Relaxed point defects in SbSeS5 (P1)

Each is one defect in a periodic cell, named by the atoms that it adds and removes. Nearby atoms may have rearranged, and its site needn't be the most stable one. Unless it was free, the lattice is the bulk crystal's, which may come from another functional.

One interstitial Na atom (NaS40Sb8Se8, charge -1), loosely relaxed in r2SCAN+rVV10:
57
Lattice="-5.9719 -4.9093 7.9543 6.6783 -4.7592 8.9754 -3.5083 9.1257 9.6274" pbc="T T T"
S -1.241 1.155 3.306
Se -0.362 -1.667 4.724
S -2.502 -1.705 5.445
S 0.849 0.663 7.364
S -0.595 -3.132 7.893
S 2.533 -4.105 8.33
S -2.154 2.133 8.447
S -2.141 -2.427 8.999
Sb -4.458 1.744 9.242
Sb 1.503 1.336 9.683
S -0.266 4.607 9.962
Sb -3.563 8.485 10.023
S -1.259 1.23 10.074
S -1.442 -1.768 10.831
Sb -3.373 -4.413 11.143
S 5.228 -1.703 11.479
Sb 3.111 -4.224 11.693
S -1.152 -3.567 11.843
S 0.016 5.128 11.933
Sb -2.262 2.771 12.403
S -3.101 -6.494 12.537
S 3.086 -6.489 12.713
S 0.115 3.294 12.905
S -3.675 5.793 12.992
S -5.168 -1.385 13.092
S -2.048 0.453 13.301
S 1.455 -1.625 13.369
Se 0.043 -6.334 13.663
Se -3.891 -2.899 14.101
Se -5.175 0.599 14.097
Se 1.258 0.386 14.215
S -2.096 -6.065 14.253
S -7.349 0.855 14.532
Se -3.352 3.984 14.567
Se 2.742 -2.919 14.652
S -0.846 0.49 14.954
Na -0.669 3.335 15.775
S 1.413 -3.969 16.044
S -3.191 2.247 16.732
S 2.32 2.998 16.715
S 0.762 -7.875 16.838
S -2.045 -2.993 16.819
S -7.132 3.817 17.217
S -4.462 -1.107 17.306
S -0.979 -6.986 17.416
S 2.028 -0.611 17.679
S 0.059 -0.098 17.952
S -1.085 -3.603 18.524
Sb -3.2 3.805 18.523
S -6.221 3.122 18.919
S 0.076 3.705 19.161
S -0.044 0.586 19.892
Sb -1.843 -2.117 20.38
S 0.299 -1.081 21.06
S -1.532 -4.235 21.682
S -3.511 0.8 22.329
Se -2.3 -0.734 23.379

One interstitial Na atom (NaS40Sb8Se8, atomic moments summing to 0.5 μB), loosely relaxed in r2SCAN+rVV10:
57
Lattice="-5.9719 -4.9093 7.9543 6.6783 -4.7592 8.9754 -3.5083 9.1257 9.6274" pbc="T T T"
S -1.522 1.311 3.436
S 2.758 -1.655 4.456
Se -0.441 -1.629 5.117
S -2.557 -1.367 5.768
S 0.999 0.659 7.197
S 0.071 -2.922 8.351
S -2.327 1.96 8.385
S -1.735 -2.267 9.03
Sb -4.664 1.62 9.24
S 4.753 -2.175 9.44
Sb 1.477 1.465 9.559
S -0.28 4.772 9.899
Sb -3.469 8.591 10.022
S -1.409 1.225 10.069
S -1.39 -1.78 11.016
Sb -3.299 -4.4 11.175
S 4.868 -1.649 11.433
Sb 2.932 -4.274 11.757
S -1.034 -3.648 11.837
Sb -1.894 2.847 11.938
S -5.937 3.292 12.06
S 1.15 3.042 12.18
S -5.153 -1.369 12.823
S 3.062 -6.421 13.026
S -2.021 0.736 13.261
S 1.154 -1.423 13.53
Se -0.126 -6.386 13.66
Se -5.291 0.599 13.788
S -3.948 5.455 13.893
Se -3.837 -2.774 13.986
S -2.28 -6.252 14.198
Se 1.208 0.605 14.378
S -7.415 0.789 14.435
Se 2.447 -2.853 14.661
S -0.915 1.024 14.958
Se -2.589 4.111 15.002
S 1.188 -4.023 16.019
S -3.823 2.858 16.368
S -5.143 -1.189 16.513
S 2.436 3.043 16.759
S 0.652 -7.75 16.916
S -2.115 -2.649 16.907
Na -2.711 0.144 17.033
S -7.071 4.067 17.243
S 1.974 -0.72 17.619
S -0.813 4.271 17.799
S 0.207 0.072 18.242
S -1.183 -3.487 18.534
Sb -3.149 3.815 18.59
S -6.212 3.188 18.896
S 0.127 3.421 19.421
S -4.963 0.076 19.473
S 0.478 0.43 20.271
Sb -1.693 -1.925 20.452
S -1.74 -4.128 21.643
S -3.533 0.757 22.323
Se -2.228 -0.646 23.435

One interstitial Mg atom (MgS40Sb8Se8, charge +2), loosely relaxed in r2SCAN+rVV10:
57
Lattice="-5.9719 -4.9093 7.9543 6.6783 -4.7592 8.9754 -3.5083 9.1257 9.6274" pbc="T T T"
S -1.617 1.388 3.424
Se -0.471 -1.491 5.123
S -2.643 -1.325 5.687
S 0.815 0.831 7.352
S 0.436 -3.007 8.283
S -2.473 2.191 8.515
S -1.399 -2.332 8.873
S 4.813 -2.298 9.322
Sb -4.795 1.584 9.327
Sb 1.248 1.688 9.637
Sb -3.274 8.529 9.938
S -1.437 1.218 10.008
S -0.731 4.736 10.012
S -1.169 -1.783 10.849
Sb -3.19 -4.328 11.111
S 4.84 -1.65 11.268
Sb 2.971 -4.352 11.511
S -0.931 -3.591 11.836
S -0.147 5.205 11.947
S -6.044 3.253 12.089
Sb -2.01 2.595 12.161
S -3.273 -6.416 12.481
S 0.276 3.31 12.696
S -5.054 -1.466 12.815
S 3.051 -6.43 12.917
S -1.796 0.366 13.315
S 1.417 -1.534 13.538
Se -0.13 -6.373 13.625
Se -5.195 0.495 13.788
S -3.901 5.68 13.762
Se -3.834 -2.845 14.058
S -2.259 -6.167 14.232
Se 1.518 0.576 14.339
S -7.312 0.645 14.417
Se 2.711 -3.055 14.603
Se -2.533 4.265 14.831
S -0.678 0.663 15.01
Mg -0.123 -1.834 15.614
S 1.219 -4.005 15.987
S -3.69 2.89 16.09
S 2.639 2.984 16.667
S 0.749 -7.812 16.855
S -2.12 -2.537 16.867
S -5.006 -0.815 17.032
S -6.896 4.098 17.195
S 1.338 -0.809 17.475
S -0.576 4.097 17.597
Sb -2.94 3.673 18.34
S -1.172 -3.551 18.39
S -0.324 -0.035 18.433
S -6.017 3.262 18.854
S 0.304 3.325 19.283
S 0.347 0.416 20.324
Sb -1.694 -2.119 20.432
S -1.597 -4.34 21.597
S -3.541 0.78 22.27
Se -2.156 -0.599 23.328

One interstitial Mg atom (MgS40Sb8Se8), loosely relaxed in r2SCAN+rVV10:
57
Lattice="-5.9719 -4.9093 7.9543 6.6783 -4.7592 8.9754 -3.5083 9.1257 9.6274" pbc="T T T"
S -1.372 1.242 3.211
S 2.871 -1.648 4.753
Se -0.363 -1.493 4.864
S -2.567 -1.491 5.382
S 0.821 0.691 7.42
S 2.661 -4.373 7.955
S -0.437 -3.09 8.018
S -2.194 2.069 8.527
S -2.05 -2.443 9.058
Sb -4.567 1.671 9.204
Sb 1.587 1.348 9.699
Sb -3.39 8.526 10.034
S -1.349 1.158 10.166
S -0.361 4.562 10.151
S -1.462 -1.831 10.945
Sb -3.319 -4.522 11.242
S 5.136 -1.653 11.312
Sb 3.049 -4.226 11.461
S -1.123 -3.636 11.917
S -6.292 3.628 12.034
S -0.122 5.21 12.081
Sb -2.245 2.688 12.151
S 3.177 -6.447 12.574
S -5.157 -1.426 13.06
S -3.601 5.972 13.136
S -0.075 3.405 13.178
S 1.316 -1.51 13.408
S -2.078 0.518 13.407
Se 0.154 -6.419 13.553
Se -3.901 -2.921 14.112
Se -5.253 0.516 14.136
Se 1.317 0.52 14.22
S -1.926 -6.123 14.305
S -7.437 0.695 14.501
Se -3.577 4.132 14.488
Se 2.608 -2.909 14.569
S -0.814 0.726 15.009
Mg -1.407 3.255 15.622
S 1.331 -3.992 15.981
S 0.947 -7.838 16.836
S -2.078 -2.891 16.818
S -3.271 2.155 16.838
S 2.516 2.981 16.764
S -0.872 -7.009 17.25
S -6.938 3.811 17.255
S -4.526 -1.082 17.475
S 2.007 -0.678 17.607
S 0.071 -0.093 17.925
S -1.081 -3.539 18.494
Sb -3.185 3.786 18.561
S -6.004 3.127 18.952
S 0.156 3.608 19.003
S 0.057 0.563 19.878
Sb -1.813 -2.084 20.415
S -1.537 -4.277 21.594
S -3.387 0.685 22.303
Se -2.123 -0.787 23.398

One interstitial Mg atom (MgS40Sb8Se8, charge +1, atomic moments summing to 0.6 μB), loosely relaxed in r2SCAN+rVV10:
57
Lattice="-5.9719 -4.9093 7.9543 6.6783 -4.7592 8.9754 -3.5083 9.1257 9.6274" pbc="T T T"
S -1.701 1.39 3.437
Se -0.427 -1.608 5.168
S -2.6 -1.546 5.714
S 0.869 0.842 7.331
S 0.462 -3.073 8.367
S -2.429 2.026 8.406
S -1.364 -2.351 8.928
S 4.826 -2.267 9.323
Sb -4.759 1.572 9.294
Sb 1.318 1.755 9.598
S -0.747 4.765 9.867
S -1.387 1.203 9.987
Sb -3.248 8.631 10.032
S -1.13 -1.791 10.902
Sb -3.148 -4.335 11.131
S 4.733 -1.658 11.275
Sb 2.866 -4.43 11.657
S -0.262 5.26 11.818
S -0.909 -3.6 11.888
Sb -2.042 2.588 12.104
S -6.072 3.308 12.076
S -3.227 -6.435 12.487
S 0.224 3.401 12.635
S -5.127 -1.456 12.783
S 3.153 -6.596 12.905
S -1.933 0.394 13.286
Se -0.066 -6.415 13.612
S 1.498 -1.635 13.636
Se -5.267 0.526 13.724
S -3.793 5.581 13.773
Se -3.844 -2.79 14.014
S -2.194 -6.172 14.223
Se 1.276 0.947 14.319
S -7.386 0.685 14.357
Se 2.663 -3.311 14.6
Se -2.492 4.128 14.864
S -0.811 0.758 14.994
Mg -0.028 -1.759 15.554
S 1.123 -4.09 16.047
S -3.723 2.84 16.147
S -2.09 -2.456 16.83
S 2.626 3.017 16.815
S 0.795 -7.714 16.935
S -4.964 -0.759 16.976
S -6.884 4.179 17.222
S 1.483 -0.805 17.407
S -0.594 4.079 17.641
S -0.179 0.014 18.33
S -1.203 -3.481 18.387
Sb -2.942 3.597 18.399
S -5.981 3.292 18.841
S 0.311 3.376 19.347
S 0.418 0.457 20.24
Sb -1.726 -2.041 20.416
S -1.723 -4.245 21.569
S -3.535 0.709 22.314
Se -2.16 -0.659 23.399

One interstitial Mg atom (MgS40Sb8Se8, charge -1, atomic moments summing to 0.5 μB), loosely relaxed in r2SCAN+rVV10:
57
Lattice="-5.9719 -4.9093 7.9543 6.6783 -4.7592 8.9754 -3.5083 9.1257 9.6274" pbc="T T T"
S -1.618 1.495 3.489
Se -0.174 -1.461 4.928
S -2.338 -1.268 5.669
S 0.901 0.738 7.148
S -0.201 -3.365 8.002
S -2.333 2.135 8.422
S -1.795 -2.54 8.937
Sb -4.608 1.783 9.402
Sb 1.229 1.45 9.568
S -1.334 1.246 10.004
S -0.237 4.787 10.009
Sb -3.389 8.471 10.07
S -1.205 -1.851 10.808
Sb -3.198 -4.423 11.166
S 4.885 -1.556 11.33
Sb 2.903 -4.22 11.748
S -0.934 -3.659 11.797
S -6.208 3.478 12.092
S 1.028 2.947 12.339
Sb -2.145 3.072 12.304
S -2.987 -6.545 12.476
S -5.16 -1.297 12.797
S 3.194 -6.355 13.019
S -3.765 5.977 13.211
S -2.126 0.811 13.308
S 1.059 -1.571 13.616
Se 0.045 -6.333 13.834
Se -5.363 0.667 13.781
Se -3.878 -2.689 14.006
S -2.137 -6.18 14.291
Se 1.09 0.482 14.399
S -7.508 0.785 14.375
Se -3.316 4.139 14.449
Se 2.423 -2.918 14.766
S -1.018 0.934 15.045
S 1.246 -4.032 16.239
S -5.03 -1.1 16.615
S -2.075 -2.585 16.803
S -3.534 2.04 16.805
S 2.429 3.069 16.791
Mg -2.591 -0.171 16.949
S 0.914 -7.839 17.054
S -0.97 -7.096 17.322
S -6.97 3.805 17.275
S 1.904 -0.589 17.681
S -0.764 4.314 17.768
S 0.058 0.158 18.166
S -1.183 -3.317 18.507
Sb -3.009 3.511 18.604
S -6.164 3.054 19.01
S 0.233 3.567 19.397
S -5.013 -0.021 19.639
S 0.176 0.554 20.208
Sb -1.943 -1.877 20.434
S -1.831 -4.111 21.579
S -3.391 0.852 22.413
Se -2.184 -0.684 23.465

One interstitial Mg atom (MgS40Sb8Se8, charge -2), loosely relaxed in r2SCAN+rVV10:
57
Lattice="-5.9719 -4.9093 7.9543 6.6783 -4.7592 8.9754 -3.5083 9.1257 9.6274" pbc="T T T"
S -1.458 1.437 3.238
S 2.714 -1.609 4.648
Se -0.423 -1.741 5.232
S -2.58 -1.441 5.691
Se 0.659 1.374 5.995
S 1.212 0.192 7.771
S -1.999 1.901 8.436
S 0.064 -3.064 8.639
S -1.814 -2.357 9.071
Sb -4.562 1.497 9.298
S -0.692 4.575 9.927
Sb -3.424 8.621 10.009
S -1.051 1.145 10.062
S -1.724 -1.601 10.948
Sb -3.94 -4.343 11.594
Sb 2.949 -4.156 11.702
S -0.262 5.241 11.839
Sb -2.044 2.445 11.916
S -5.976 3.363 12.131
S -4.659 -0.402 12.241
S -1.854 -3.21 12.337
S 3.235 -6.368 12.821
S -0.005 3.476 12.893
Se 0.011 -6.386 13.423
S 1.45 -1.501 13.526
S -1.766 0.505 13.548
Mg -3.409 -1.673 13.901
Se -5.143 0.957 13.891
S -3.931 5.356 13.94
S -2.062 -6.158 14.214
Se 1.557 0.564 14.28
S -7.293 0.509 14.453
Se 2.755 -2.919 14.68
S -0.488 0.945 15.066
Se -2.704 3.921 15.086
S -2.233 -2.011 15.919
S 1.488 -4.127 15.974
S -3.988 2.749 16.438
S 0.799 -7.757 16.749
S 2.439 3.058 16.77
S -4.893 -0.84 16.978
S -1.06 -7.013 17.178
S -7.022 4.009 17.271
Sb -3.778 -3.075 17.361
S 2.224 -0.792 17.747
S -0.985 4.24 17.771
S 0.368 -0.043 18.102
S -0.492 -3.454 18.333
Sb -3.319 3.609 18.669
S -0.899 -6.434 19.147
S -6.198 3.408 19.067
S 0.05 3.504 19.386
S 0.322 0.398 20.13
Sb -1.418 -2.434 20.282
S -1.384 -4.596 21.598
S -3.445 0.692 22.216
Se -2.207 -0.746 23.363

One interstitial Li atom (LiS40Sb8Se8, charge +1), loosely relaxed in r2SCAN+rVV10:
57
Lattice="-5.9719 -4.9093 7.9543 6.6783 -4.7592 8.9754 -3.5083 9.1257 9.6274" pbc="T T T"
S -1.358 1.203 3.375
S 2.709 -1.581 4.545
Se -0.477 -1.561 5.168
S -2.626 -1.379 5.742
S 0.877 0.809 7.393
S 0.3 -2.999 8.331
S -2.396 2.137 8.476
S -1.545 -2.359 8.92
Sb -4.741 1.599 9.211
S 4.837 -2.259 9.423
Sb 1.477 1.637 9.665
S -0.522 4.717 9.898
S -1.431 1.179 10.024
Sb -3.333 8.533 9.981
S -1.306 -1.811 10.9
Sb -3.239 -4.395 11.14
S 5.014 -1.736 11.415
Sb 3.101 -4.342 11.603
S -0.998 -3.626 11.853
S -0.112 5.201 11.874
Sb -2.011 2.601 12.072
S -6.061 3.273 12.151
S 0.259 3.327 12.688
S -5.102 -1.419 12.932
S 3.072 -6.444 12.958
S -1.921 0.405 13.286
S 1.349 -1.419 13.464
Se -0.109 -6.4 13.607
S -3.892 5.6 13.812
Se -5.183 0.549 13.905
Se -3.826 -2.841 14.066
S -2.236 -6.201 14.235
Se 1.289 0.617 14.368
S -7.309 0.736 14.527
Se 2.644 -2.845 14.615
Se -2.538 4.205 14.898
S -0.861 0.695 15.013
Li -0.209 -1.913 15.499
S 1.245 -3.994 15.891
S -3.721 2.876 16.185
S 2.587 2.994 16.706
S 0.723 -7.815 16.838
S -2.064 -2.741 16.915
S -4.714 -0.841 17.099
S -6.95 4.073 17.186
S 1.488 -0.773 17.506
S -0.65 4.183 17.671
S -0.238 -0.089 18.378
Sb -2.998 3.691 18.432
S -1.113 -3.66 18.49
S -6.073 3.237 18.847
S 0.252 3.323 19.304
S 0.29 0.399 20.314
Sb -1.671 -2.163 20.477
S -1.614 -4.323 21.737
S -3.52 0.752 22.263
Se -2.17 -0.638 23.351

One interstitial Li atom (LiS40Sb8Se8, charge -1), loosely relaxed in r2SCAN+rVV10:
57
Lattice="-5.9719 -4.9093 7.9543 6.6783 -4.7592 8.9754 -3.5083 9.1257 9.6274" pbc="T T T"
Se -0.295 -1.642 5.126
S -2.414 -1.39 5.787
S 0.853 0.85 7.03
S 0.215 -3.057 8.434
S -2.378 1.761 8.423
S -4.269 4.268 8.93
S -1.627 -2.397 9.024
Sb 1.524 1.665 9.374
S -1.16 1.07 9.921
S -0.499 4.64 9.958
Sb -3.428 8.376 9.961
Sb -4.391 2.037 10.061
S -1.364 -1.8 10.984
Sb -3.273 -4.484 11.16
S 4.753 -1.594 11.242
Sb -1.976 2.539 11.84
Sb 2.773 -4.234 11.925
S -1.058 -3.655 11.907
S -6.069 3.415 11.933
S 1.109 2.964 12.159
S 4.935 -3.221 12.492
S -2.979 -6.526 12.571
S -5.313 -1.235 12.597
S 3.18 -6.429 13.062
S -2.276 0.491 13.284
S 1.099 -1.615 13.555
Se -5.541 0.696 13.616
Se -4.006 -2.618 13.779
S -3.824 5.472 13.834
Se 0.162 -6.387 13.907
S -7.708 0.822 14.096
S -2.068 -6.042 14.335
Se 0.952 0.442 14.366
Li -1.068 -3.452 14.598
Se 2.241 -3.109 14.814
Se -2.529 4.045 14.927
S -1.151 0.762 14.973
S 0.792 -4.349 15.833
S -3.761 2.818 16.275
S -2.107 -2.354 16.585
S -5.083 -0.924 16.605
S 2.437 3.089 16.649
S 0.912 -7.941 17.116
S -6.993 3.827 17.241
S -0.988 -7.195 17.264
S -0.733 4.206 17.794
S 0.546 0.301 18.165
S -1.298 -3.27 18.258
Sb -3.041 3.623 18.52
S -6.143 3.052 18.947
S 0.195 3.57 19.52
S -5.376 -0.009 19.674
Sb -1.937 -1.737 20.121
S 0.488 0.601 20.216
S -1.97 -3.976 21.265
S -3.536 0.826 22.27
Se -2.236 -0.628 23.272

One interstitial Li atom (LiS40Sb8Se8, atomic moments summing to 0.5 μB), loosely relaxed in r2SCAN+rVV10:
57
Lattice="-5.9719 -4.9093 7.9543 6.6783 -4.7592 8.9754 -3.5083 9.1257 9.6274" pbc="T T T"
S -0.675 0.823 2.993
S 2.536 -1.415 4.287
Se -0.432 -1.679 5.113
S -2.57 -1.275 5.682
Li -4.358 -2.188 7.302
S 0.897 0.856 7.477
S 0.415 -2.86 8.399
S -2.349 1.996 8.519
S -1.385 -2.073 8.939
Sb -4.663 1.44 9.319
S 4.681 -2.204 9.627
Sb 1.722 1.571 9.716
S -0.193 4.698 9.717
Sb -3.583 8.493 9.847
S -1.366 1.264 10.173
S -1.213 -1.711 10.977
Sb -3.415 -4.079 11.122
Sb 3.131 -4.287 11.6
S -0.242 5.295 11.692
S -1.014 -3.612 11.755
Sb -2.175 2.642 12.135
S -6.056 3.242 12.196
S -0.002 3.566 12.801
S 3.043 -6.389 12.943
S -5.053 -1.393 13.063
Se -0.272 -6.354 13.338
S -2 0.51 13.431
S 1.128 -1.634 13.632
S -3.961 5.42 13.906
S -2.393 -6.224 13.993
Se -3.771 -2.851 14.132
Se -5.192 0.548 14.108
Se 1.214 0.442 14.415
S -7.367 0.651 14.58
Se 2.5 -3.016 14.675
S -0.874 0.809 15.104
Se -2.655 4.026 15.059
S 1.351 -4.33 16.084
S 0.01 -7.985 16.285
S -3.895 2.919 16.48
S 2.559 2.933 16.478
S -1.875 -2.986 16.916
S -7.193 4.435 17.137
S -4.263 -0.89 17.33
S 1.685 -0.934 17.628
S -0.744 4.157 17.705
S -0.097 -0.236 18.319
S -1.034 -3.807 18.605
Sb -3.058 3.86 18.665
S -6.328 3.571 18.8
S -0.22 -6.904 19.338
S 0.258 3.327 19.297
S 0.295 0.321 20.278
Sb -1.641 -2.258 20.493
S -1.559 -4.416 21.738
S -3.573 0.783 22.059
Se -2.228 -0.541 23.266

One interstitial Li atom (LiS40Sb8Se8, charge -2, atomic moments summing to 0.5 μB), loosely relaxed in r2SCAN+rVV10:
57
Lattice="-5.9719 -4.9093 7.9543 6.6783 -4.7592 8.9754 -3.5083 9.1257 9.6274" pbc="T T T"
S -1.666 1.497 3.491
Se -0.053 -1.422 4.861
S -2.235 -1.247 5.59
S 0.944 0.695 7.203
S -0.227 -3.275 8.016
S -2.319 2.018 8.418
S -1.82 -2.5 8.989
Sb -4.582 1.785 9.413
Sb 1.294 1.476 9.623
S -1.344 1.17 10.033
S -0.35 4.753 10.026
Sb -3.444 8.479 10.121
S -1.197 -1.844 10.859
Sb -3.165 -4.422 11.211
S 4.834 -1.535 11.358
Sb 2.883 -4.233 11.702
S -0.893 -3.663 11.822
S -6.165 3.483 12.106
Sb -2.198 3.002 12.248
S 1.011 2.973 12.329
S -2.888 -6.546 12.522
S -5.152 -1.379 12.83
S 3.298 -6.366 12.949
S -3.591 6.026 13.132
S -2.132 0.772 13.316
S 1.068 -1.559 13.599
Se 0.165 -6.338 13.835
Se -5.329 0.615 13.753
Se -3.841 -2.741 14.047
S -2.009 -6.14 14.313
Se 1.059 0.498 14.396
S -7.466 0.768 14.373
Se -3.262 4.179 14.434
Se 2.39 -2.937 14.752
S -1.035 0.892 15.052
S 1.173 -3.974 16.25
S -5.162 -1.124 16.63
S -3.624 2.128 16.643
S 2.467 3.056 16.82
S -2.191 -2.528 16.886
Li -2.905 -0.13 16.955
S 0.828 -7.854 17.062
S -1.041 -7.072 17.345
S -7.024 3.85 17.333
S 1.987 -0.599 17.675
S -0.778 4.338 17.694
S 0.123 0.103 18.154
S -1.283 -3.347 18.534
Sb -3.062 3.5 18.472
S -6.183 3.059 19.032
S 0.19 3.581 19.334
S -5.107 0.005 19.641
S 0.265 0.55 20.167
Sb -1.9 -1.851 20.438
S -1.828 -4.088 21.596
S -3.311 0.835 22.436
Se -2.125 -0.707 23.507

One interstitial Li atom (LiS40Sb8Se8, charge -3), loosely relaxed in r2SCAN+rVV10:
57
Lattice="-5.9719 -4.9093 7.9543 6.6783 -4.7592 8.9754 -3.5083 9.1257 9.6274" pbc="T T T"
Sb 0.226 -0.506 0.937
S -1.191 1.176 3.153
S 2.402 -1.557 4.539
Se -0.795 -1.386 4.894
S -2.921 -1.15 5.462
S -0.398 -3.002 7.675
S 2.646 -4.338 8.03
S 0.896 0.587 8.018
S -5.254 -3.08 8.065
Li 1.701 -1.773 8.123
S -2.357 2.211 8.368
Sb -4.739 1.618 8.965
S -1.603 -2.101 9.056
S -1.817 1.303 10.145
S -0.313 -1.843 10.639
Sb 1.724 1.673 10.641
Sb -3.589 -4.414 11.091
S 0.035 -3.795 11.238
Sb 2.975 -3.715 11.49
S -5.271 2.947 11.738
Sb -2.317 3.05 11.844
S 0.202 3.401 12.573
S 2.757 -5.938 12.654
S -2.445 0.899 13.148
S -5.59 -1.887 13.398
S 0.829 -1.243 13.416
Se -0.324 -6.451 13.629
S -4.137 5.711 13.654
S 3.875 0.512 13.873
Se -5.608 0.254 14.101
S -2.467 -6.119 14.185
Se 0.735 0.785 14.319
Se -4.101 -3.163 14.379
Se 2.331 -2.523 14.451
S -7.726 0.612 14.601
Se -2.738 4.408 14.812
S -1.388 1.017 14.892
S 1.241 -4.01 15.626
S -3.856 2.945 15.992
S 2.517 3.096 17.132
S 1.43 -0.793 17.184
S -0.308 -6.823 17.33
S -2.305 -4.112 17.259
S -7.124 3.078 17.379
S -3.803 -0.998 17.497
S -5.572 -0.017 17.688
Sb -3.193 3.87 18.311
S -0.063 -0.122 18.38
S -0.783 -3.622 18.611
S -5.834 3.433 18.967
S -0.112 3.765 19.292
S -0.392 -6.552 19.399
S -5.719 0.386 19.727
S 0.887 0.116 20.202
Sb -1.95 -2.35 20.407
S -3.774 0.593 22.473
Se -2.363 -0.716 23.558

One interstitial Zn atom (S40Sb8Se8Zn, charge +2), loosely relaxed in r2SCAN+rVV10:
57
Lattice="-5.9719 -4.9093 7.9543 6.6783 -4.7592 8.9754 -3.5083 9.1257 9.6274" pbc="T T T"
S -1.414 1.195 3.096
S 2.637 -1.503 4.625
Se -0.613 -1.459 5.066
S -2.786 -1.323 5.537
S 0.991 0.911 7.356
S -0.115 -3.045 8.155
S -2.078 2.088 8.606
S -1.793 -2.261 9
S 4.641 -2.2 9.247
Sb -4.484 1.623 9.206
Sb 1.839 1.578 9.611
Sb -3.69 8.527 9.967
S -1.178 1.096 10.159
S -0.373 4.571 10.233
S -1.244 -1.832 10.956
Sb -3.295 -4.313 11.227
S 5.019 -1.696 11.211
Sb 2.949 -4.193 11.457
S -0.955 -3.741 11.716
Sb -1.868 2.525 12.125
S -0.098 5.252 12.148
S -6.064 3.333 12.163
S 2.99 -6.357 12.708
S -4.949 -1.404 12.848
S 0.273 3.416 13.154
S 1.359 -1.51 13.447
Se -0.12 -6.325 13.583
S -3.997 5.752 13.644
S -1.827 0.529 13.651
Se -3.67 -2.81 14.004
Se -5.226 0.456 13.992
S -2.229 -6.109 14.262
Se 1.61 0.474 14.296
S -7.41 0.478 14.381
Se 2.685 -2.931 14.542
Se -2.839 4.258 14.811
S -0.51 0.806 15.198
Zn 0.123 3.146 15.67
S 1.439 -4.018 15.973
S -4.11 2.903 15.982
S 2.381 2.882 16.545
S 0.448 -7.901 16.588
S -1.86 -2.659 16.756
S -7.245 4.028 17.185
S -0.915 4.3 17.42
S -4.497 -0.844 17.454
S 2.031 -0.698 17.71
S 0.148 -0.107 18.221
S -0.91 -3.584 18.337
Sb -3.536 3.642 18.282
S -6.243 3.255 18.808
S -0.048 3.403 19.09
S 0.277 0.397 20.219
Sb -1.585 -2.205 20.329
S -1.496 -4.442 21.463
S -3.561 0.811 22.249
Se -2.292 -0.66 23.288

One interstitial Zn atom (S40Sb8Se8Zn), loosely relaxed in r2SCAN+rVV10:
57
Lattice="-5.9719 -4.9093 7.9543 6.6783 -4.7592 8.9754 -3.5083 9.1257 9.6274" pbc="T T T"
S -1.495 1.347 3.319
S 2.652 -1.81 4.531
Se -0.616 -1.371 5.167
S -2.779 -1.321 5.689
S 0.659 1.882 7.482
S 0.009 -3.065 8.255
S -2.335 1.635 8.541
S -1.773 -2.503 9.052
S 4.824 -2.198 9.301
Sb -4.721 1.322 9.278
S -0.779 4.241 10.003
Sb -3.48 8.505 10.005
S -1.4 0.802 10.165
S -1.346 -2.07 11.036
Sb -3.226 -4.65 11.077
S 4.958 -1.624 11.278
Sb 2.937 -4.181 11.606
S -0.968 -3.956 11.815
S -0.265 5.057 11.838
Sb -2.014 2.447 11.925
S -4.823 -1.147 12.639
S 2.997 -6.352 12.853
S 0.13 3.299 12.877
S -1.81 0.347 13.407
Se -0.16 -6.543 13.582
S 1.284 -1.499 13.592
S -4.007 5.827 13.723
Se -5.115 0.672 13.814
Se -3.767 -2.604 13.973
S -2.3 -6.356 14.203
S -7.279 0.618 14.375
Se 1.425 0.475 14.532
Se 2.546 -2.978 14.68
Se -2.623 4.428 14.728
S -0.769 0.898 15.065
S -3.719 2.949 15.929
S 1.23 -4.14 15.989
S -1.841 -2.911 16.616
Zn -1.561 -0.652 16.67
S 0.698 -7.858 16.804
S 2.39 2.903 16.772
S -7.094 3.966 17.162
S -3.514 0.116 17.437
S -0.779 4.273 17.614
Sb -4.521 -2.054 17.651
S 2.144 -0.979 17.881
S 0.381 0.04 18.059
Sb -3.123 3.606 18.258
S -1.047 -3.475 18.429
S -6.175 3.008 18.728
S 0.098 3.474 19.291
S 0.072 0.458 20.099
Sb -1.99 -2.19 20.425
S 0.26 -1.334 21.037
S -1.583 -4.38 21.58
S -3.566 0.605 22.255
Se -2.295 -0.844 23.383

One interstitial Zn atom (S40Sb8Se8Zn, charge +1, atomic moments summing to 0.7 μB), loosely relaxed in r2SCAN+rVV10:
57
Lattice="-5.9719 -4.9093 7.9543 6.6783 -4.7592 8.9754 -3.5083 9.1257 9.6274" pbc="T T T"
S -1.502 1.31 3.322
S 2.645 -1.835 4.481
Se -0.624 -1.405 5.118
S -2.778 -1.335 5.674
S 0.725 1.828 7.415
S -0.013 -3.042 8.234
S -2.345 1.708 8.525
S -1.795 -2.507 9.047
S 4.814 -2.201 9.321
Sb -4.735 1.369 9.251
Sb -3.502 8.504 9.997
S -1.411 0.812 10.117
S -0.836 4.304 10.065
S -1.349 -2.077 11.027
Sb -3.232 -4.641 11.078
S 4.947 -1.65 11.306
Sb 2.932 -4.199 11.591
S -0.962 -3.958 11.806
S 0.002 4.97 11.771
Sb -2.001 2.402 11.907
S -6.357 3.451 12.086
S -4.818 -1.123 12.617
S 2.955 -6.359 12.862
S 0.196 3.257 12.863
S -1.771 0.326 13.39
Se -0.194 -6.533 13.598
S 1.293 -1.456 13.556
S -4.018 5.781 13.698
Se -5.098 0.678 13.824
Se -3.717 -2.59 13.893
S -2.347 -6.413 14.183
S -7.247 0.609 14.434
Se 1.446 0.486 14.561
Se 2.522 -2.946 14.655
Se -2.644 4.396 14.739
S -0.769 0.901 15.066
S 1.149 -4.04 15.974
S -3.756 2.943 15.952
S -1.934 -2.908 16.728
Zn -1.537 -0.618 16.72
S 2.376 2.921 16.745
S 0.689 -7.857 16.817
S -7.105 3.935 17.167
S -3.561 0.071 17.419
Sb -4.424 -2.172 17.552
S -0.791 4.283 17.606
S 2.135 -0.931 17.898
S 0.371 0.084 18.077
Sb -3.13 3.644 18.265
S -1.105 -3.512 18.52
S -6.209 2.99 18.751
S 0.09 3.464 19.272
S 0.053 0.478 20.127
Sb -1.948 -2.149 20.549
S -1.577 -4.366 21.652
S -3.548 0.639 22.24
Se -2.289 -0.811 23.394
